Relaxed structures from a DFT study of F on O's site in amorphous In-Zn oxide (In:Zn = 2:1)

They can include metastable forms and reference structures, such as a clean host or a free molecule. Learned potentials proposed many of the starting structures, and made any amorphous part.

A periodic cell (FIn48O95Zn24, charge +1), relaxed in r2SCAN:
168
Lattice="12.9793 0 0 0 12.9793 0 0 0 12.9793" pbc="T T T"
O 10.541 5.209 0.093
In 7.404 1.615 0.336
Zn 10.334 3.298 0.417
O 0.336 1.723 0.543
In 10.289 8.649 0.548
In 12.527 10.977 0.469
In 4.246 7.604 0.57
O 10.894 12.455 0.56
O 4.719 5.589 0.69
O 2.156 6.99 0.68
O 8.923 10.43 0.723
Zn 7.624 6.764 0.846
O 12.059 7.296 0.811
Zn 7.087 9.905 0.846
O 5.3 1.359 0.929
O 8.538 3.116 1.096
In 2.65 4.881 1.095
O 6.263 8.169 1.095
O 3.944 9.642 1.163
Zn 1.88 0.54 1.286
O 7.738 0.092 1.764
O 9.244 7.386 1.915
O 11.356 9.891 1.901
O 0.746 11.994 1.934
In 5.652 12.366 1.863
In 0.263 3.175 2.022
Zn 0.672 7.355 1.976
In 2.272 10.487 2.054
O 11.197 3.72 2.207
In 10.856 5.935 2.194
O 3.486 12.431 2.246
In 9.695 11.911 2.259
O 2.104 2.062 2.515
O 0.987 5.142 2.553
O 7.244 5.709 2.575
Zn 8.349 4.125 2.705
O 6.429 10.577 2.718
In 4.201 2.041 2.756
O 3.832 4.106 2.806
In 5.245 5.577 2.868
O 3.945 7.251 2.966
In 5.065 9.044 2.968
O 1.114 8.968 3.066
O 9.876 0.824 3.408
O 12.105 7.081 3.545
Zn 12.845 12.746 3.539
O 5.664 0.733 3.623
O 12.68 1.77 3.647
In 7.749 0.938 3.83
In 11.963 9.321 3.806
O 9.624 5.403 3.935
In 8.375 7.111 3.946
In 10.758 2.595 4.037
O 3.476 10.175 3.995
O 11.422 11.537 3.976
O 8.561 11.737 4.084
Zn 3.221 12.355 4.147
O 8.275 2.985 4.279
O 6.481 8.144 4.302
Zn 2.541 8.152 4.266
In 0.374 5.663 4.513
In 7.506 10.057 4.531
O 3.521 2.076 4.824
O 9.247 8.899 4.766
In 1.376 2.103 4.855
O 5.586 4.854 4.889
O 1.36 12.878 4.876
O 11.88 4.178 5.051
In 10.119 12.465 5.335
O 1.635 4.232 5.432
In 3.734 4.085 5.543
Zn 7.429 4.299 5.467
O 1.38 7.181 5.658
O 3.936 8.136 5.792
O 7.675 6.237 5.88
O 11.98 9.362 5.874
O 7.971 0.621 6.014
O 10.713 1.441 5.971
In 10.346 5.129 6.014
In 5.612 6.843 5.957
O 3.702 12.295 6.027
In 4.002 10.195 6.103
O 6.186 10.566 6.082
Zn 4.06 1.166 6.44
In 10.109 9.194 6.744
Zn 6.755 12.342 6.705
Zn 0.459 8.588 6.79
O 10.206 6.991 6.88
In 1.538 12.16 6.85
O 0.844 2.197 7.029
O 8.801 3.98 6.979
O 4.098 5.606 6.991
Zn 2.808 7.044 7.04
O 1.882 10.074 7.021
O 9.749 11.327 7.07
In 9.088 1.948 7.246
Zn 12.104 1.411 7.339
O 3.653 2.852 7.335
Zn 0.701 4.244 7.257
Zn 8.107 7.043 7.599
O 12.683 12.569 7.736
F 5.487 0.775 7.766
O 11.847 4.712 7.868
O 6.015 7.516 7.914
O 8.381 9.001 7.965
In 6.386 9.61 8.165
O 4.34 10.306 8.24
O 2.606 0.05 8.518
O 0.089 7.649 8.485
O 6.329 3.776 8.632
O 6.747 11.65 8.562
O 10.793 1.949 8.707
O 1.935 4.772 8.744
In 11.173 6.62 8.691
In 2.179 2.128 8.76
In 4.207 4.382 8.76
Zn 8.085 4.518 8.843
O 2.957 7.723 8.918
In 8.834 11.844 8.856
O 8.132 1.085 8.956
In 2.456 9.747 9.108
In 4.435 12.193 9.195
O 8.795 6.338 9.334
O 10.602 8.641 9.29
Zn 1.406 6.492 9.447
In 6.214 1.965 9.579
In 12.475 12.223 9.708
In 11.639 3.559 9.75
O 0.612 10.414 9.799
In 4.911 7.528 9.894
O 3.946 2.458 9.984
O 0.549 2.453 10.107
O 9.235 3.726 10.235
In 8.587 8.576 10.186
O 6.446 8.872 10.229
O 10.441 12.489 10.16
O 4.673 5.564 10.417
In 12.316 8.902 10.372
In 9.504 1.59 10.511
O 11.473 5.525 10.515
O 5.514 0.231 10.644
O 8.373 10.741 10.634
O 3.351 11.026 10.683
O 0.629 7.382 11.137
Zn 6.894 11.961 11.332
In 9.26 5.572 11.407
O 3.83 8.382 11.616
O 6.303 2.684 11.678
Zn 1.912 11.84 11.705
O 0.026 12.446 11.679
O 10.993 2.344 11.801
O 8.336 0.373 11.85
O 9.298 7.693 11.923
In 4.369 1.612 12.004
In 1.466 2.617 11.97
In 5.596 4.636 12.022
O 11.323 9.928 11.988
In 9.738 11.526 12.015
Zn 4.428 10.218 12.171
O 2.559 0.626 12.335
O 7.372 5.636 12.292
In 12.499 5.906 12.32
Zn 1.87 8.384 12.252
Zn 11.917 0.858 12.6
O 3.338 3.409 12.638
O 0.767 4.382 12.942
O 1.461 10.182 12.93
O 5.931 11.245 12.864

A periodic cell (FIn48O95Zn24, charge +1), relaxed in HSE06:
168
Lattice="12.9793 0 0 0 12.9793 0 0 0 12.9793" pbc="T T T"
O 10.535 5.198 0.092
In 7.389 1.617 0.33
Zn 10.322 3.296 0.427
In 12.528 10.966 0.481
O 0.341 1.73 0.551
O 4.727 5.596 0.646
In 4.259 7.6 0.562
In 10.296 8.64 0.561
O 10.893 12.44 0.572
O 2.172 6.982 0.683
Zn 7.629 6.777 0.843
O 12.053 7.263 0.806
Zn 7.094 9.924 0.848
O 8.944 10.442 0.752
O 5.293 1.349 0.913
O 8.526 3.098 1.099
In 2.658 4.882 1.058
O 6.265 8.182 1.084
O 3.938 9.625 1.157
Zn 1.893 0.533 1.285
O 7.724 0.113 1.772
O 9.253 7.378 1.925
O 11.42 9.83 1.885
O 0.754 11.98 1.934
In 5.642 12.374 1.855
In 0.285 3.172 2.027
Zn 0.67 7.34 1.966
In 2.275 10.473 2.041
O 11.216 3.721 2.217
In 10.85 5.928 2.2
O 3.487 12.392 2.236
In 9.652 11.977 2.252
O 2.116 2.028 2.542
O 1.02 5.108 2.563
O 7.219 5.72 2.575
O 3.863 4.087 2.705
Zn 8.311 4.119 2.699
O 6.41 10.587 2.711
In 4.204 2.049 2.763
In 5.226 5.575 2.853
O 3.959 7.254 2.955
In 5.064 9.043 2.95
O 1.13 8.962 3.059
O 9.843 0.871 3.424
O 12.128 7.056 3.528
Zn 12.853 12.739 3.542
O 5.647 0.735 3.603
O 12.706 1.779 3.656
In 7.72 0.963 3.843
In 12.005 9.315 3.781
O 9.602 5.409 3.934
In 8.345 7.107 3.936
O 11.391 11.555 3.943
In 10.806 2.593 4.042
O 3.486 10.162 4
O 8.546 11.751 4.075
Zn 3.209 12.329 4.137
O 8.149 3.002 4.268
Zn 2.556 8.156 4.272
O 6.468 8.159 4.293
In 0.382 5.649 4.504
In 7.482 10.074 4.513
O 3.538 2.122 4.84
O 9.185 8.893 4.764
In 1.402 2.101 4.857
O 5.52 4.903 4.885
O 1.359 12.883 4.89
O 11.854 4.201 5.058
In 10.099 12.472 5.318
O 1.634 4.23 5.436
Zn 7.383 4.314 5.472
In 3.721 4.101 5.61
O 1.385 7.171 5.652
O 3.936 8.15 5.807
O 11.96 9.332 5.834
O 7.653 6.241 5.885
O 7.987 0.626 6.014
O 10.718 1.429 5.971
In 10.313 5.143 6.002
In 5.604 6.865 5.954
O 3.694 12.293 6.016
In 4.021 10.204 6.106
O 6.197 10.574 6.087
Zn 4.059 1.167 6.441
In 10.079 9.19 6.683
Zn 6.779 12.346 6.726
Zn 0.446 8.585 6.777
O 10.198 6.992 6.886
In 1.551 12.164 6.854
O 0.852 2.198 7.031
O 8.801 3.967 6.969
O 4.119 5.616 7.033
Zn 2.816 7.044 7.045
O 1.883 10.086 7.025
O 9.769 11.322 7.055
In 9.101 1.945 7.248
Zn 12.112 1.395 7.346
Zn 0.695 4.242 7.271
O 3.655 2.853 7.359
Zn 8.1 7.059 7.609
F 5.486 0.757 7.764
O 12.72 12.571 7.771
O 11.839 4.717 7.88
O 6.016 7.557 7.894
O 8.41 9.018 7.982
In 6.407 9.626 8.171
O 4.354 10.337 8.241
O 2.621 0.071 8.499
O 0.084 7.648 8.476
O 6.799 11.645 8.568
O 10.797 1.948 8.71
O 6.329 3.759 8.659
O 1.947 4.795 8.736
In 11.179 6.623 8.685
In 2.174 2.134 8.767
In 4.21 4.375 8.786
Zn 8.098 4.497 8.849
O 2.962 7.749 8.924
In 8.868 11.81 8.857
O 8.145 1.094 8.959
In 2.458 9.761 9.093
In 4.41 12.204 9.21
O 8.774 6.329 9.341
O 10.606 8.587 9.36
Zn 1.405 6.509 9.45
In 6.222 1.954 9.587
In 11.619 3.566 9.741
In 12.468 12.18 9.718
O 0.604 10.386 9.794
In 4.914 7.541 9.878
O 3.934 2.46 9.986
O 0.554 2.497 10.107
O 9.261 3.721 10.24
In 8.594 8.567 10.202
O 6.46 8.858 10.212
O 10.445 12.468 10.159
O 4.716 5.58 10.403
In 12.318 8.887 10.397
In 9.513 1.58 10.509
O 11.472 5.524 10.513
O 5.507 0.236 10.631
O 8.394 10.733 10.647
O 3.338 11.023 10.675
O 0.622 7.377 11.147
Zn 6.904 11.973 11.326
In 9.276 5.58 11.402
O 3.847 8.375 11.616
O 6.283 2.693 11.681
Zn 1.909 11.839 11.718
O 0.02 12.435 11.674
O 10.977 2.315 11.815
O 8.338 0.38 11.854
In 4.352 1.636 12.003
In 1.443 2.621 11.972
In 5.64 4.661 12.002
O 9.277 7.697 11.951
O 11.326 9.927 12.002
In 9.747 11.512 12.026
Zn 4.429 10.213 12.171
O 2.558 0.628 12.33
O 7.408 5.62 12.301
In 12.485 5.888 12.318
Zn 1.883 8.371 12.255
Zn 11.925 0.846 12.613
O 3.295 3.399 12.623
O 0.759 4.387 12.943
O 1.458 10.177 12.932
O 5.934 11.249 12.855

A periodic cell (FIn48O95Zn24, charge -1), relaxed in r2SCAN:
168
Lattice="12.9793 0 0 0 12.9793 0 0 0 12.9793" pbc="T T T"
O 10.57 5.141 0.061
In 7.429 1.579 0.348
O 0.476 1.8 0.411
Zn 10.357 3.224 0.401
In 4.337 7.67 0.528
In 12.541 11.038 0.472
O 2.242 7.023 0.614
In 10.335 8.658 0.631
O 10.935 12.552 0.627
O 4.794 5.689 0.702
Zn 7.68 6.835 0.765
O 12.086 7.218 0.819
Zn 7.196 9.998 0.836
O 9.037 10.501 0.888
O 5.334 1.352 0.998
O 8.522 3.177 0.971
In 2.74 4.938 1.009
O 6.357 8.265 1.078
O 4.03 9.682 1.136
Zn 1.961 0.537 1.269
O 7.664 0.09 1.846
In 5.594 12.319 1.789
Zn 0.756 7.24 1.893
O 11.537 9.837 1.905
O 0.772 12.001 1.932
In 0.412 3.162 1.953
O 9.34 7.35 2.009
In 2.3 10.447 2.006
O 11.338 3.691 2.129
O 3.461 12.309 2.135
In 10.841 5.824 2.182
In 9.686 12.226 2.409
O 1.061 5.149 2.492
O 7.226 5.823 2.536
O 2.207 2 2.58
Zn 8.174 4.08 2.612
O 3.842 4.151 2.703
O 6.509 10.636 2.746
In 4.319 2.158 2.793
In 5.237 5.604 2.894
In 5.155 9.079 2.946
O 3.998 7.321 2.965
O 1.231 8.847 3.004
O 9.571 1.297 3.203
O 12.09 6.931 3.538
Zn 12.904 12.764 3.524
O 12.801 1.797 3.615
O 5.419 0.512 3.688
In 12.125 9.094 3.667
In 7.558 1.012 3.91
O 7.141 3.094 3.893
O 9.501 5.166 3.938
In 8.337 7.078 3.942
O 11.293 11.822 3.928
In 10.925 2.597 3.991
O 3.554 10.184 3.999
Zn 3.346 12.332 4.079
Zn 2.651 8.149 4.283
O 6.504 8.259 4.379
O 8.578 11.983 4.388
In 0.446 5.627 4.492
In 7.535 10.189 4.59
O 9.216 8.91 4.701
In 1.556 2.095 4.822
O 1.447 12.886 4.801
O 3.718 2.22 4.911
O 5.401 5.094 4.959
O 11.894 4.206 5.057
O 1.684 4.23 5.438
Zn 7.248 4.311 5.391
O 1.445 7.161 5.635
O 12.092 9.192 5.656
In 10.29 12.257 5.717
Zn 4.968 1.01 5.804
In 3.758 4.117 5.847
O 10.547 1.47 5.859
O 7.663 6.264 5.897
O 3.936 8.214 5.886
O 6.976 1.163 6.011
In 10.266 5.004 6.04
In 5.604 6.946 6.02
O 3.757 12.367 6.009
In 4.097 10.284 6.121
O 6.305 10.677 6.248
In 10.207 8.963 6.556
Zn 0.549 8.633 6.745
In 1.578 12.225 6.78
O 0.742 2.227 6.919
O 8.608 3.899 6.882
O 10.158 6.898 6.915
O 1.903 10.137 6.988
Zn 6.93 12.428 7.013
Zn 2.802 7.037 7.084
Zn 11.964 1.504 7.234
In 8.857 1.843 7.201
Zn 0.623 4.247 7.244
O 4.148 5.674 7.24
O 10.581 10.834 7.274
O 8.867 12.747 7.314
O 3.564 2.886 7.534
Zn 8.085 7.108 7.645
O 12.675 12.694 7.619
O 11.715 4.657 7.837
F 5.295 0.758 7.962
O 6.063 7.626 7.955
O 8.459 9.139 8.013
In 6.412 9.704 8.303
O 4.37 10.426 8.268
O 0.014 7.741 8.425
O 10.611 1.924 8.617
In 2.016 2.008 8.647
O 1.761 4.919 8.709
In 11.203 6.577 8.714
O 2.353 12.894 8.654
In 9.188 11.254 8.798
O 6.158 3.8 8.931
Zn 7.949 4.504 8.865
O 2.918 7.822 8.932
O 6.914 11.668 8.931
In 4.005 4.326 8.981
In 2.447 9.855 9.08
In 4.306 12.328 9.229
O 8.639 6.327 9.383
Zn 1.338 6.615 9.44
In 6.622 1.89 9.619
O 10.532 8.399 9.569
In 12.53 12.343 9.624
O 0.56 10.463 9.73
In 11.512 3.482 9.752
In 4.868 7.51 9.877
O 0.36 2.348 10.031
O 9.231 3.729 10.179
O 10.47 12.431 10.155
O 3.266 2.552 10.271
O 6.414 8.841 10.316
In 9.396 1.462 10.392
In 8.519 8.427 10.358
In 12.286 8.983 10.389
O 11.468 5.47 10.505
O 4.5 5.61 10.549
O 5.449 0.334 10.639
O 8.552 10.548 10.734
O 3.341 11.044 10.697
Zn 6.92 11.881 11.047
O 0.594 7.443 11.124
In 9.227 5.483 11.436
O 3.846 8.431 11.594
O 0.035 12.445 11.646
O 10.864 2.238 11.743
O 6.303 2.653 11.72
Zn 1.92 11.862 11.726
In 1.64 2.675 11.761
O 8.306 0.274 11.851
In 4.414 1.594 12.033
In 5.55 4.596 12.052
O 11.326 9.93 12.064
Zn 4.511 10.245 12.111
In 9.755 11.559 12.106
O 9.152 7.612 12.174
Zn 1.904 8.406 12.205
O 7.33 5.607 12.268
In 12.514 5.88 12.277
O 2.63 0.589 12.372
Zn 12.003 0.911 12.54
O 3.539 3.434 12.733
O 0.923 4.428 12.78
O 6.03 11.262 12.758
O 1.467 10.186 12.922

A periodic cell (FIn48O95Zn24, charge -1), relaxed in HSE06:
168
Lattice="12.9793 0 0 0 12.9793 0 0 0 12.9793" pbc="T T T"
O 10.56 5.138 0.054
In 7.413 1.572 0.342
O 0.476 1.82 0.403
Zn 10.335 3.228 0.398
In 4.346 7.66 0.531
In 12.534 11.028 0.493
O 2.261 7.009 0.619
In 10.33 8.658 0.64
O 10.936 12.537 0.626
O 4.799 5.685 0.686
Zn 7.676 6.841 0.769
O 12.08 7.197 0.817
Zn 7.19 10.014 0.84
O 9.041 10.501 0.888
O 5.323 1.338 0.985
O 8.508 3.151 0.981
In 2.749 4.931 0.998
O 6.352 8.272 1.077
O 4.017 9.661 1.136
Zn 1.963 0.534 1.264
In 5.593 12.332 1.8
O 7.663 0.105 1.851
Zn 0.763 7.2 1.881
O 11.554 9.805 1.915
O 0.777 11.99 1.938
In 0.412 3.155 1.957
O 9.345 7.346 2.01
In 2.298 10.432 1.994
O 11.341 3.696 2.135
O 3.466 12.285 2.147
In 10.835 5.82 2.179
In 9.674 12.264 2.406
O 1.089 5.113 2.501
O 7.213 5.829 2.543
O 2.205 1.984 2.585
Zn 8.163 4.087 2.609
O 3.875 4.133 2.659
O 6.484 10.643 2.747
In 4.3 2.148 2.789
In 5.232 5.6 2.895
In 5.149 9.076 2.937
O 4.013 7.313 2.962
O 1.245 8.828 2.985
O 9.566 1.317 3.229
O 12.123 6.894 3.515
Zn 12.902 12.77 3.528
O 12.816 1.817 3.624
In 12.166 9.031 3.647
O 5.432 0.55 3.67
In 7.557 1.037 3.91
O 7.165 3.109 3.911
O 9.501 5.208 3.946
In 8.319 7.082 3.939
O 11.257 11.886 3.906
In 10.941 2.593 4
O 3.548 10.159 4.004
Zn 3.291 12.298 4.079
Zn 2.664 8.143 4.286
O 6.49 8.266 4.369
O 8.554 11.983 4.375
In 0.458 5.6 4.49
In 7.512 10.194 4.583
O 9.168 8.906 4.711
In 1.558 2.094 4.841
O 1.426 12.892 4.832
O 3.707 2.226 4.915
O 5.378 5.101 4.955
O 11.874 4.217 5.054
O 1.689 4.219 5.441
Zn 7.246 4.329 5.397
O 1.446 7.146 5.628
O 12.075 9.165 5.625
In 10.245 12.271 5.688
Zn 4.972 0.99 5.766
O 10.563 1.459 5.867
In 3.757 4.111 5.863
O 7.645 6.273 5.901
O 3.935 8.214 5.899
O 6.984 1.163 5.999
In 10.264 5.024 6.039
In 5.597 6.949 6.017
O 3.754 12.345 5.983
In 4.109 10.277 6.124
O 6.308 10.676 6.25
In 10.192 8.968 6.527
Zn 0.538 8.63 6.73
In 1.59 12.224 6.798
O 0.745 2.228 6.936
O 8.629 3.898 6.878
O 10.159 6.91 6.921
O 1.898 10.143 6.997
Zn 6.934 12.438 7.022
Zn 2.808 7.013 7.092
In 8.878 1.852 7.193
O 4.171 5.666 7.237
O 10.54 10.843 7.225
Zn 11.971 1.478 7.257
Zn 0.633 4.249 7.269
O 8.868 12.769 7.322
O 3.551 2.899 7.549
Zn 8.076 7.124 7.652
O 12.708 12.687 7.666
O 11.716 4.676 7.838
F 5.305 0.724 7.942
O 6.053 7.65 7.94
O 8.467 9.147 8.025
In 6.418 9.709 8.305
O 4.375 10.442 8.265
O 0.02 7.742 8.419
O 10.61 1.936 8.625
O 2.385 12.914 8.638
In 2.015 2.012 8.66
O 1.796 4.973 8.679
In 11.225 6.59 8.703
In 9.18 11.258 8.785
O 6.164 3.774 8.934
Zn 7.954 4.497 8.877
O 2.934 7.84 8.938
O 6.932 11.657 8.938
In 4.019 4.326 8.98
In 2.453 9.858 9.07
In 4.306 12.33 9.234
O 8.605 6.336 9.394
Zn 1.347 6.642 9.452
In 6.633 1.889 9.643
O 10.547 8.379 9.593
In 12.504 12.275 9.635
In 11.496 3.502 9.747
O 0.558 10.427 9.739
In 4.876 7.518 9.872
O 0.371 2.441 10.031
O 10.462 12.413 10.146
O 9.249 3.747 10.19
O 3.251 2.564 10.275
O 6.425 8.83 10.3
In 9.398 1.46 10.39
In 8.529 8.434 10.356
In 12.283 8.967 10.42
O 11.474 5.484 10.497
O 4.55 5.611 10.526
O 5.436 0.349 10.63
O 8.571 10.545 10.729
O 3.335 11.037 10.687
O 0.591 7.446 11.14
Zn 6.929 11.892 11.051
In 9.231 5.505 11.429
O 3.861 8.416 11.604
O 0.03 12.437 11.634
O 10.85 2.221 11.747
O 6.281 2.66 11.732
Zn 1.917 11.86 11.726
In 1.633 2.708 11.76
O 8.31 0.272 11.86
In 4.397 1.605 12.029
In 5.571 4.61 12.045
O 11.331 9.929 12.081
Zn 4.505 10.239 12.116
In 9.754 11.55 12.109
O 9.155 7.625 12.171
Zn 1.917 8.398 12.218
O 7.351 5.595 12.282
In 12.499 5.871 12.274
O 2.631 0.584 12.373
Zn 12.01 0.906 12.534
O 3.516 3.433 12.723
O 0.923 4.45 12.777
O 6.021 11.267 12.758
O 1.457 10.186 12.93

A periodic cell (In48O96Zn24), relaxed in r2SCAN:
168
Lattice="12.9793 0 0 0 12.9793 0 0 0 12.9793" pbc="T T T"
O 10.562 5.196 0.062
In 7.421 1.598 0.273
Zn 10.342 3.288 0.392
In 12.562 10.977 0.436
O 0.381 1.743 0.501
In 4.287 7.615 0.537
In 10.319 8.645 0.527
O 10.939 12.465 0.545
O 4.752 5.6 0.655
O 2.192 7.001 0.654
O 8.971 10.433 0.727
Zn 7.651 6.764 0.805
O 12.083 7.276 0.786
Zn 7.127 9.92 0.821
O 5.323 1.357 0.908
O 8.544 3.106 1.065
In 2.685 4.89 1.05
O 6.303 8.178 1.075
O 3.984 9.65 1.132
Zn 1.91 0.545 1.262
O 7.759 0.1 1.733
In 5.679 12.365 1.826
Zn 0.698 7.354 1.943
O 9.268 7.381 1.894
O 11.424 9.863 1.861
O 0.773 11.997 1.902
In 0.297 3.179 1.989
In 2.306 10.488 2.021
O 11.223 3.723 2.172
In 10.87 5.929 2.171
In 9.71 11.93 2.234
O 3.509 12.429 2.23
O 2.131 2.046 2.521
O 1.019 5.14 2.517
O 7.256 5.718 2.551
In 4.232 2.035 2.742
Zn 8.343 4.116 2.674
O 6.454 10.588 2.701
O 3.857 4.096 2.754
In 5.257 5.574 2.842
O 3.974 7.257 2.947
In 5.095 9.05 2.941
O 1.151 8.966 3.037
O 9.885 0.845 3.374
O 12.132 7.075 3.511
Zn 12.836 12.759 3.485
O 5.682 0.72 3.604
O 12.702 1.785 3.603
In 7.76 0.927 3.823
In 12.008 9.324 3.767
O 9.628 5.403 3.912
In 8.379 7.123 3.92
O 11.416 11.544 3.925
In 10.787 2.602 4.002
O 3.503 10.172 3.97
O 8.579 11.744 4.047
Zn 3.201 12.354 4.126
O 8.242 2.989 4.252
Zn 2.575 8.168 4.253
O 6.492 8.172 4.303
In 0.398 5.663 4.481
In 7.497 10.101 4.559
O 9.234 8.911 4.736
In 1.412 2.087 4.823
O 3.571 2.071 4.826
O 1.326 12.877 4.825
O 5.58 4.868 4.869
O 11.893 4.19 5.014
In 10.123 12.47 5.315
O 1.649 4.223 5.396
Zn 7.429 4.308 5.447
In 3.741 4.092 5.553
O 1.407 7.175 5.628
O 3.951 8.161 5.787
O 12.005 9.337 5.825
O 10.733 1.457 5.923
O 7.678 6.243 5.859
In 5.618 6.859 5.943
O 8.037 0.579 6.001
In 10.354 5.119 5.99
O 3.597 12.298 6.016
In 4.034 10.228 6.091
O 6.207 10.642 6.116
Zn 4.241 1.186 6.399
In 10.123 9.17 6.685
Zn 0.486 8.589 6.763
In 1.506 12.144 6.803
O 10.221 6.982 6.853
Zn 6.703 12.468 6.867
O 0.841 2.196 6.986
O 8.802 3.98 6.958
O 4.116 5.621 6.989
Zn 2.824 7.057 7.028
O 1.89 10.06 7
O 9.832 11.287 7.027
In 9.11 1.947 7.215
Zn 0.718 4.241 7.235
Zn 12.109 1.403 7.296
O 3.608 2.876 7.326
Zn 8.114 7.038 7.584
O 12.626 12.537 7.659
O 5.394 0.65 7.792
O 11.852 4.707 7.833
O 6.029 7.541 7.895
O 8.411 8.987 7.939
In 6.419 9.636 8.164
O 4.372 10.347 8.226
O 0.095 7.657 8.455
O 6.309 3.765 8.623
O 2.381 12.937 8.621
O 10.816 1.947 8.673
In 2.163 2.07 8.71
O 1.923 4.814 8.715
In 11.192 6.614 8.663
O 6.903 11.601 8.666
In 4.178 4.366 8.762
Zn 8.066 4.49 8.839
In 8.962 11.777 8.834
O 8.173 1.079 8.914
O 2.973 7.745 8.902
In 2.487 9.777 9.082
In 4.359 12.281 9.126
O 8.789 6.321 9.316
O 10.614 8.604 9.297
In 6.172 1.864 9.412
Zn 1.415 6.521 9.428
In 11.646 3.554 9.723
In 12.568 12.264 9.66
O 0.628 10.413 9.767
In 4.93 7.524 9.863
O 3.869 2.436 9.974
O 0.551 2.453 10.08
O 10.513 12.485 10.139
O 9.271 3.723 10.201
In 8.605 8.552 10.176
O 6.47 8.858 10.226
In 12.334 8.914 10.347
O 4.672 5.563 10.402
In 9.511 1.577 10.474
O 11.496 5.522 10.486
O 5.5 0.203 10.643
O 8.472 10.685 10.641
O 3.377 11.031 10.661
O 0.647 7.393 11.117
Zn 6.914 11.907 11.184
In 9.274 5.557 11.382
O 6.321 2.659 11.607
O 3.861 8.388 11.589
Zn 1.953 11.851 11.681
O 0.067 12.451 11.65
O 8.363 0.34 11.806
O 10.995 2.329 11.779
In 1.529 2.624 11.916
O 9.295 7.67 11.93
In 4.414 1.591 11.963
In 5.609 4.602 11.986
O 11.353 9.919 11.976
In 9.775 11.538 12.007
Zn 4.483 10.228 12.118
Zn 1.905 8.39 12.22
O 2.592 0.631 12.327
O 7.385 5.61 12.269
In 12.52 5.899 12.288
Zn 11.961 0.865 12.563
O 3.393 3.412 12.612
O 5.991 11.238 12.809
O 0.817 4.39 12.89
O 1.496 10.183 12.906
